NaInGa4Se8 (P-42m)

NaInGa4Se8 was derived from CuInGa4Se8 (P-42m; itself a constructed crystal) by replacing Cu by Na.

Structure relaxed by PBEsol in the program GPAW. Also run on that structure: the hybrid HSE06 (VASP). Relaxed separately: the machine-learned potential PET-OMAD-S.

Computing times, on virtual CPUs of a shared Intel Xeon server
Method | k-points | One run
PBEsol (GPAW) | 6×6×3 | 3.5 min on 2 CPUs
r2SCAN (VASP) | 6×6×3 | not given
TASK (VASP) | 6×6×3 | not given
PBEsol0 (VASP) | 3×3×2 | not given
HSE06 (VASP) | 6×6×4 | not given
PET-OMAD-S | n/a | under 1 s on 1 CPU
One run is the wall time to compute the 14-atom cell from scratch, at fixed geometry with those k-points, plus any analysis of its bands, orbitals and charges, which differs between methods. HSE06 (VASP) takes its exact exchange from every second k-point along each axis.

Property | PBEsol | HSE06 | PET-OMAD-S
Band gap (eV) | 0.55 | 1.58 | n/a
Formation energy (eV/atom) | −0.610 | n/a | −0.607
Volume per atom (Å³) | 26.95 | n/a | 26.79
Bulk modulus (GPa) | 28 | n/a | n/a

In PBEsol the gap is indirect; the valence edge is mainly Se p; the conduction edge is mainly Ga s, Se p and Se s. Local-orbital BLYP in the program SIESTA disagrees on the volume per atom, giving 30.36 Å³. The hybrid PBEsol0 in the program VASP disagrees on the band gap, giving 2.11 eV.

At 0 K, PBEsol finds no imaginary vibration at the zone centre, though PET-OMAD-S finds it unstable, with imaginary vibration at the zone centre (down to 49i cm⁻¹).

{"space_group": "P-42m (No. 111)", "abc_angstrom": [5.462, 5.462, 12.648], "angles": [90, 90, 90], "sites": [["Na", "1a", 0, 0, 0], ["Ga", "4m", 0, 0.5, 0.266], ["Se", "4n", 0.2174, 0.2174, 0.3888], ["Se", "4n", 0.2693, 0.7307, 0.1551], ["In", "1b", 0.5, 0.5, 0.5]]}

Na has 4 Se at 2.86 Å; In has 4 Se at 2.60 Å; Ga has 4 Se at 2.39 to 2.49 Å.